Relaxed structures: amorphous P15Si15Te50S20

A learned potential made each cell by melting and quenching, and DFT then relaxed it at 0 K.

A cell of the glass, with its volume free (P14S20Si15Te49), relaxed in r2SCAN+rVV10:
98
Lattice="14.541 0 0 0 14.541 0 0 0 14.541" pbc="T T T"
Te 7.743 0.14 0.055
S 12.808 4.888 0.207
P 11.492 7.983 0.325
Si 0.349 8.727 0.308
Si 2.371 10.787 0.319
Te 11.167 1.252 0.401
Te 0.444 1.087 0.528
Te 8.879 4.433 0.842
S 0.311 10.815 0.912
Si 12.773 6.585 1.483
Si 5.245 5.037 1.582
P 2.415 3.648 1.72
Si 5.557 11.618 1.79
Te 3.174 0.117 1.87
P 5.691 2.829 1.924
Si 5.857 8.555 1.916
Te 12.865 14.22 1.945
S 0.147 7.411 2.004
Te 11.599 9.83 2.05
P 3.47 10.971 2.316
S 3.325 5.42 2.485
Te 10.515 2.945 2.623
P 3.702 8.82 2.571
S 6.967 10.243 2.668
Te 5.877 13.909 2.785
P 3.754 2.336 2.93
Te 6.838 6.477 2.946
Te 9.979 12.946 2.967
Te 0.263 3.597 3.062
S 11.718 6.091 3.272
Si 11.55 8.114 3.942
Te 0.711 13.086 4.333
Te 10.364 0.515 4.589
P 9.453 8.283 4.775
Te 3.773 8.33 4.998
S 13.152 8.446 5.33
Te 7.821 1.357 5.4
Si 1.049 3.293 5.433
Te 12.939 12.094 5.511
S 9.306 4.769 5.66
S 2.478 4.846 5.778
Te 6.716 13.441 5.825
S 2.048 1.469 5.872
Te 5.825 9.983 5.99
S 5.906 4.138 6.073
P 0.317 0.243 6.157
Te 9.866 10.201 6.334
Si 9.475 6.781 6.429
Te 13.783 4.239 6.979
Si 11.891 8.817 7.011
Si 7.691 4.743 7.063
S 1.569 10.552 7.134
P 2.642 12.381 7.059
Te 11.413 2.919 7.482
S 7.609 6.838 7.476
Si 14.132 11.226 7.588
S 11.16 6.936 7.741
P 2.972 4.685 7.847
Te 10.496 13.362 7.766
Si 4.938 3.568 7.895
P 1.293 13.908 8.011
S 4.71 1.456 8.127
Te 3.55 7.049 8.299
Te 7.817 13.153 8.422
S 13.03 9.671 8.599
Te 5.055 9.894 8.663
S 8.055 3.546 8.779
S 14.383 12.775 9.041
Te 4.092 12.442 9.166
Te 11.78 0.971 9.417
Te 1.199 3.35 9.491
P 6.162 4.063 9.771
Te 8.086 8.853 10.063
Si 5.214 2.006 10.154
Te 12.455 5.281 10.949
Te 2.063 6.624 10.982
Te 8.388 11.447 11.057
S 6.01 0.475 11.3
Te 13.482 2.699 11.343
Te 10.322 7.819 11.287
Te 3.243 2.989 11.433
Te 2.115 9.347 11.674
Te 8.754 0.15 11.924
Te 11.581 14.111 12.474
Te 8.342 6.239 12.574
Te 9.252 3.647 12.706
Te 0.558 13.991 12.826
Te 11.999 11.393 12.94
Si 13.603 6.054 13.087
S 1.116 5.697 13.177
Te 3.003 12.653 13.227
P 13.157 8.316 13.419
Te 9.397 10.917 13.636
Te 5.22 5.632 13.702
Te 5.936 8.571 13.891
Te 6.015 11.635 13.854
Te 5.649 1.953 14.063
P 2.476 8.658 14.052

A cell of the glass, with its volume free (P16S20Si15Te51), relaxed in r2SCAN+rVV10:
102
Lattice="14.844 0 0 0 14.844 0 0 0 14.844" pbc="T T T"
P 10.453 1.222 0.03
Te 5.032 9.97 0.013
S 12.237 4.198 0.115
Te 7.544 6.164 0.523
P 9.854 13.864 0.466
Te 14.628 0.836 0.723
P 12.328 0.007 0.849
S 14.035 7.148 0.774
Te 3.577 7.047 0.898
Si 11.958 11.164 0.881
Te 4.683 3.01 1.223
S 14.013 10.614 1.205
Te 6.205 13.499 1.323
Te 2.341 4.641 1.458
Te 7.441 1.1 1.913
Si 11.786 4.889 2.116
S 11.075 6.908 2.128
Te 6.092 10.522 2.433
Si 9.173 5.982 2.471
P 10.357 11.278 2.535
P 9.856 13.439 2.647
Te 2.415 14.346 2.656
P 9.896 3.869 2.885
P 11.811 14.587 2.995
S 13.637 4.506 3.121
P 13.298 12.951 3.283
Te 5.753 5.672 3.505
Te 3.382 9.023 3.701
Te 2.355 1.967 3.776
Te 1.161 7.226 4.025
Si 11.824 11.513 4.21
Te 7.97 7.246 4.292
Te 4.332 13.001 4.362
Te 6.121 1.883 4.623
S 12.512 9.539 4.615
Te 1.088 11.408 4.681
Si 10.384 4.08 5.118
P 14.442 13.431 5.096
Si 13.049 4.333 5.187
S 11.872 2.571 5.453
P 8.375 1.653 5.671
Te 4.1 5.37 5.677
S 11.561 5.804 5.669
Te 0.393 1.575 5.844
Si 14.208 9.977 5.858
S 11.029 12.495 5.951
P 8.467 3.829 6.27
Te 3.84 9.612 6.351
Te 4.074 14.705 6.503
Te 0.283 4.219 6.575
Te 0.358 7.799 6.568
Si 13.009 12.784 6.769
Te 5.163 3.222 7.088
Te 5.922 7.973 7.13
Te 7.725 10.104 7.177
S 13.755 10.996 7.684
Te 7.704 0.533 7.808
Te 1.729 14.068 7.877
S 13.13 14.391 8.127
P 9.296 3.965 8.295
Te 3.502 12.056 8.77
Te 11.025 8.765 8.893
Te 9.9 1.616 8.989
Si 8.744 9.697 9.442
Te 7.12 4.371 9.494
P 1.482 4.073 9.892
Te 3.509 5.53 9.898
S 14.37 7.049 10.146
Te 11.915 13.784 10.185
Te 3.644 1.178 10.285
Te 12.879 3.432 10.25
Te 2.11 10.207 10.282
S 9.093 11.653 10.333
Si 14.61 5.059 10.99
Te 7.524 8.236 11.079
P 11.741 9.656 11.075
Te 13.32 11.72 11.225
Te 5.672 10.342 11.288
Te 14.581 1.344 11.389
P 1.943 2.623 11.496
Te 9.128 4.967 11.5
Si 13.24 8.09 11.642
Te 5.663 2.321 11.868
Si 7.719 11.645 11.954
Te 2.923 12.245 12.044
Te 4.484 5.379 12.459
S 7.426 13.72 12.477
S 11.998 6.716 12.734
S 10.551 1.211 12.911
S 14.622 9.143 12.919
S 0.261 5.069 13.089
Te 3.083 7.731 13.088
Te 0.709 13.987 13.525
Te 8.23 3.918 13.847
S 8.44 10.962 13.888
Te 4.191 1.23 14.061
Si 13.363 5.791 14.085
Si 7.953 12.969 14.397
S 11.422 9.479 14.506
P 11.748 13.086 14.465
Si 13.49 9.016 14.736
Te 2.634 11.571 14.737

A cell of the glass, with its volume free (P14S20Si15Te49), relaxed in r2SCAN+rVV10:
98
Lattice="14.705 0 0 0 14.705 0 0 0 14.705" pbc="T T T"
Te 12.703 9.396 0.454
P 0.769 6.861 0.612
Te 8.157 6.011 0.866
Te 0.973 0.858 1.046
Te 12.257 13.06 1.059
Te 12.136 1.171 1.206
Te 2.15 10.295 1.219
P 13.077 4.189 1.298
Si 0.582 4.711 1.339
Te 10.166 9.595 1.307
Te 5.817 1.912 1.439
Te 6.845 12.435 1.388
Te 9.472 1.684 1.479
Te 4.597 6.748 1.841
S 12.359 5.992 2.233
Te 10.049 12.264 2.604
Te 2.949 8.449 3.232
Te 6.055 14.351 3.177
Te 0.641 11.309 3.315
Te 6.724 3.505 3.525
Te 1.686 0.764 3.736
Te 1.167 4.594 3.797
Te 2.776 12.995 3.948
Te 9.401 0.365 4.116
P 13.751 3.323 4.217
Si 12.396 5.108 4.191
S 10.406 4.42 4.568
Te 8.058 10.438 4.817
Te 12.01 0.411 4.881
Te 4.743 3.395 5.409
S 7.262 6.458 5.502
P 3.779 5.734 5.583
S 13.068 6.606 5.571
S 11.96 10.011 5.569
Si 7.439 8.461 6.271
P 13.889 3.173 6.417
Te 1.092 8.657 6.355
Si 10.015 10.351 6.409
Si 10.534 3.539 6.524
S 14.056 12.706 6.511
Si 5.517 6.548 6.736
P 12.084 1.93 6.907
S 5.426 8.676 6.974
Te 8.199 2.881 7.078
Si 12.443 11.444 7.068
S 5.198 13.3 7.142
P 2.496 4.908 7.175
Si 13.139 5.208 7.195
S 10.472 12.216 7.393
Te 9.34 8.44 7.886
Te 2.356 10.548 7.897
S 11.195 4.961 8.022
Si 1.398 6.735 7.974
P 1.691 14.674 8.056
Si 0.244 11.847 8.295
Si 3.903 14.32 8.547
S 5.782 5.572 8.635
P 1.533 2.082 8.759
S 14.275 5.98 8.841
S 13.274 10.655 8.887
S 4.918 1.468 8.962
Si 3.703 5.405 9.047
Si 5.869 12.536 9.038
Te 9.355 2.013 9.442
S 6.559 10.592 9.492
S 2.711 7.247 9.593
S 7.565 13.667 9.695
P 0.925 13.438 9.779
P 13.64 14.392 9.981
S 4.068 12.885 10.127
Si 3.291 2.156 10.164
S 9.897 10.92 10.53
Te 14.487 1.991 10.559
Si 7.975 11.797 10.595
S 3.536 4.182 10.813
Te 9.513 4.299 11.034
Te 11.712 7.71 11.062
Te 10.555 0.062 11.725
Te 0.602 9.717 12.057
Te 2.826 0.825 12.252
P 8.238 8.434 12.313
Te 12.481 10.026 12.356
Te 13.164 13.621 12.38
P 9.46 10.295 12.569
P 7.767 11.71 12.833
Te 8.3 2.787 13.005
Te 14.396 6.546 13.048
Te 5.44 0.129 13.091
Te 4.498 10.089 13.212
Te 9.915 6.81 13.35
Te 1.068 12.109 13.324
Te 12.656 4.371 13.608
Te 8.895 13.789 13.692
Te 6.394 4.522 14.027
Te 2.977 6.435 14.231
Te 6.591 8.501 14.319
Te 4.311 12.59 14.562
Te 2.082 3.25 14.694

A cell of the glass, with its volume free (P16S20Si15Te51), relaxed in r2SCAN+rVV10:
102
Lattice="14.8125 0 0 0 14.8125 0 0 0 14.8125" pbc="T T T"
P 4.752 13.86 0.013
P 13.832 5.735 0.196
Te 5.038 6.467 0.323
S 10.839 14.521 0.303
Te 3.313 10.249 0.369
Te 6.118 3.957 1.023
Te 14.648 3.623 1.348
S 12.309 11.804 1.358
Te 7.998 10.015 1.461
Te 7.648 0.595 1.64
Te 1.581 7.878 1.783
Te 1.848 0.424 1.931
Te 10.355 8.589 1.862
Si 11.483 13.606 2.114
Si 5.358 14.48 2.092
P 4.037 1.422 2.727
S 5.171 12.533 2.939
Te 9.989 3.602 2.955
Te 14.006 8.37 2.966
Te 13.183 0.368 3.051
Te 6.188 8.899 3.312
Te 7.896 5.311 3.363
S 9.971 12.988 3.507
Te 12.746 5.896 3.622
Te 3.335 4.609 3.777
Si 8.717 14.708 3.823
S 14.506 11.816 4.306
S 2.944 10.375 4.67
S 3.799 1.027 4.79
Si 6.053 12.523 4.877
Si 13.93 13.76 4.973
Te 9.77 1.818 5.069
P 7.08 10.461 5.113
Te 3.683 6.869 5.313
S 7.254 14.228 5.316
Te 14.228 4.465 5.424
Si 3.996 3.013 5.609
Te 8.885 6.86 5.579
P 1.296 7.439 5.884
Te 12.681 9.112 5.929
S 0.599 0.086 6.029
Si 1.547 9.668 6.14
P 14.413 10.872 6.231
S 4.601 12.822 6.429
S 5.944 3.278 6.519
Si 4.024 10.779 6.458
S 12.462 13.617 6.503
P 5.916 9.57 6.766
Te 10.297 4.985 6.924
Te 9.419 11.786 6.899
S 2.859 2.986 7.433
Si 13.82 0.139 7.453
S 12.9 2.033 7.792
Te 13.522 5.614 7.889
S 2.59 10.304 7.942
Si 4.822 2.532 8.169
Te 10.844 9.641 8.158
Te 1.079 7.027 8.326
Te 9.542 14.161 8.274
S 5.105 0.433 8.516
Te 8.823 3.275 8.684
Te 6.53 11.108 8.681
Te 4.537 6.563 8.863
Te 7.322 6.915 9.115
S 14.475 14.539 9.434
Si 13.519 1.626 9.789
S 5.291 3.177 10.156
Te 11.99 7.414 10.343
Te 7.991 9.358 10.278
Si 4.942 1.076 10.527
Te 10.844 3.917 10.495
Te 12.141 11.499 10.552
P 0.217 2.989 10.797
Te 9.334 12.982 10.864
Te 13.91 9.211 11.075
P 11.718 1.606 11.176
S 2.951 0.712 11.256
Te 3.595 5.653 11.28
Te 4.715 9.309 11.337
Te 8.534 0.721 11.811
P 13.444 4.237 11.819
P 6.203 14.672 11.916
Te 7.601 5.5 12.045
Te 2.455 7.974 12.259
P 0.043 1.647 12.599
Te 13.171 13.064 12.621
P 12.763 2.426 12.977
P 0.11 5.29 13.073
Te 4.977 11.41 13.202
Si 3.36 1.192 13.303
Te 9.465 11.25 13.544
P 5.54 0.833 13.762
S 3.006 3.197 13.927
Si 0.866 3.324 13.897
Te 13.958 9.242 13.915
Te 8.174 3.589 14.013
Te 7.318 7.487 13.984
Te 10.794 7.818 14.02
Te 0.978 11.332 13.983
Si 11.398 12.557 14.366
Te 11.39 5.16 14.538
P 2.573 14.293 14.572

A cell of the glass, with its volume free (P14S20Si15Te49), relaxed in r2SCAN+rVV10:
98
Lattice="14.641 0 0 0 14.641 0 0 0 14.641" pbc="T T T"
Te 0.814 1.327 0.085
Te 7.224 12.896 0.147
Si 12.097 10.482 0.501
Si 0.713 6.822 0.563
Te 6.285 8.643 0.558
S 11.054 12.329 0.69
Te 2.53 10.128 0.821
Te 6.446 4.171 0.896
S 11.112 8.637 0.936
Te 3.049 2.621 1.032
Te 10.079 3.555 1.699
Te 3.035 6.287 1.658
S 13.709 10.301 1.908
S 13.878 6.636 2.104
Te 0.154 14.219 2.136
Te 12.123 1.638 2.172
Te 7.407 1.878 2.235
Si 12.751 8.439 2.303
Te 4.866 0.476 2.737
Te 6.287 10.478 2.716
Te 6.79 6.095 2.899
Te 2.432 8.593 3.149
Te 2.077 4.036 3.245
Te 7.036 13.77 3.908
Te 8.441 9.599 4.055
Te 10.054 4.837 4.165
S 12.086 8.193 4.313
Te 10.843 0.502 4.359
Te 0.668 1.46 4.494
P 13.769 12.487 4.634
Te 5.231 4.867 4.902
P 0.387 10.624 4.872
Te 12.65 4.29 5.158
P 2.02 14.074 5.332
Si 13.076 9.678 5.508
P 11.854 11.635 5.505
Te 6.727 1.056 6.078
Si 11.512 2.241 6.078
Te 6.833 8.358 6.08
P 0.206 13.376 6.383
Te 1.449 5.924 6.593
P 3.074 11.211 6.567
Te 0.545 3.319 6.947
Te 7.516 12 6.901
Te 7.045 5.421 6.955
S 10.146 8.855 7.001
P 0.883 11.327 6.96
P 2.996 14.589 7.279
S 9.925 2.989 7.351
S 13.399 8.708 7.385
Te 8.805 14.376 7.368
Te 3.746 3.148 7.497
S 12.588 1.206 7.682
Te 3.287 9.017 7.822
S 3.919 12.748 7.775
Te 11.842 12.121 7.998
Si 8.334 8.855 8.133
P 3.215 5.457 8.342
Si 11.68 9.618 8.265
Te 6.401 3.055 8.453
S 11.589 5.888 8.593
Si 11.359 2.49 8.863
Te 1.121 0.302 8.965
Te 7.516 10.813 9.422
S 8.462 7.187 9.501
P 12.453 4.304 9.75
Si 10.549 7.091 10.022
Si 1.956 9.208 10.03
Te 0.699 11.379 10.081
S 0.414 7.728 10.235
Te 1.945 4.397 10.256
S 11.409 9.051 10.286
P 10.06 1.453 10.393
Te 5.257 7.568 10.61
Te 3.054 0.876 10.857
S 9.107 3.3 10.892
Te 6.933 0.024 11.031
Si 10.951 4.274 11.429
Si 1.352 6.404 11.629
P 3.534 9.108 11.703
S 9.855 12.335 11.911
Te 3.92 13.063 11.949
Te 4.913 3.912 12.049
S 10.614 6.294 12.009
Si 11.105 1.266 12.38
Te 13.047 14.315 12.464
Te 1.496 12.027 12.708
Te 6.456 6.208 12.751
Si 8.525 13.767 12.822
S 11.856 3.163 13.028
P 2.719 7.562 13.006
Te 5.796 1.57 13.13
S 12.695 10.644 13.099
Si 11.539 12.44 13.238
Te 14.579 5.266 13.384
Te 6.079 10.824 13.351
S 9.589 0.725 13.794
P 1.037 8.71 14.019

A cell of the glass, with its volume free (P16S20Si15Te51), relaxed in r2SCAN+rVV10:
102
Lattice="14.7497 0 0 0 14.7497 0 0 0 14.7497" pbc="T T T"
P 2.757 12.118 0.228
Si 0.796 13.267 0.161
S 12.16 10.67 0.255
S 4.817 0.373 0.421
P 2.611 7.728 0.426
Te 7.759 7.774 0.452
Te 5.987 5.733 0.718
Te 7.59 3.454 0.799
P 4.205 9.262 1.019
Si 2.865 1.009 1.088
P 1.029 9.09 1.247
Te 2.947 3.454 1.703
P 2.579 10.627 1.786
Te 14.337 13.068 2.312
Te 13.031 0.898 2.385
Te 8.878 10.769 2.384
Si 4.884 14.702 2.513
Te 11.622 3.941 2.628
S 0.051 6.069 2.567
Te 11.293 8.034 2.91
S 5.774 12.815 2.854
S 2.797 14.678 2.939
Te 8.905 3.966 3.163
Si 1.049 7.881 3.164
Te 10.614 12.585 3.479
S 5.863 1.498 3.61
Te 9.231 0.163 3.736
Si 4.237 2.883 3.828
Te 0.063 2.248 3.949
Si 13.286 6.841 3.903
Te 6.963 7.842 3.909
S 3.051 7.95 3.929
S 5.055 4.724 4.53
S 14.503 8.415 4.768
P 7.72 9.995 4.917
Si 6.031 12.923 4.978
Te 11.433 9.417 5.316
Te 12.42 5.103 5.544
S 3.066 2.384 5.558
P 7.726 14.27 5.647
P 5.953 10.874 5.942
Si 2.838 7.445 6.004
S 4.393 13.819 6.042
Si 3.69 4.33 6.147
S 1.902 5.525 6.148
Te 8.449 6.537 6.067
Si 9.181 8.91 6.293
Te 0 12.278 6.422
Te 13.924 1.865 6.529
S 4.852 7.31 6.668
P 8.683 12.673 6.8
Te 8.674 2.604 6.968
S 1.929 9.03 7.127
Te 12.258 12.781 7.437
Te 0.968 14.711 7.37
P 6.88 11.782 7.746
Si 5.38 13.518 7.945
Te 12.879 6.596 7.981
S 4.641 4.172 8.066
Si 4.523 6.255 8.525
S 9.346 13.714 8.549
Si 8.259 0.818 8.633
Te 9.605 9.472 8.69
Te 10.782 3.442 8.802
Te 10.228 6.671 8.818
S 6.132 0.493 8.989
Si 2.635 8.634 9.135
Te 3.333 12.68 9.208
S 2.63 6.536 9.495
P 6.195 7.294 9.628
Te 4.946 9.495 9.767
Te 13.133 13.353 9.96
Te 13.429 4.212 10.183
Te 0.822 9.911 10.32
Te 1.77 1.678 10.368
Te 9.498 1.632 10.719
Te 7.023 4.396 10.978
Te 11.703 11.331 11.274
Te 7.391 11.9 11.53
Te 2.993 14.163 11.472
P 5.965 6.563 11.708
Te 13.239 8.142 12.134
Te 2.858 3.488 12.239
Te 7.446 14.598 12.262
Te 13.608 2.674 12.442
Te 7.994 7.944 12.362
Te 5.457 2.818 12.623
Te 0.528 6.284 12.574
Te 9.968 5.356 12.797
P 1.428 9.761 12.776
P 2.497 7.841 12.952
P 3.144 11.165 13.025
S 14.485 12.714 13.111
Si 12.437 12.161 13.553
P 4.727 9.797 13.688
Te 11.414 3.302 14.027
Te 11.543 14.495 13.968
Te 11.536 7.225 14.066
Te 6.53 11.506 14.128
S 1.329 0.587 14.438
Te 9.735 10.709 14.411
Te 8.888 14.533 14.643
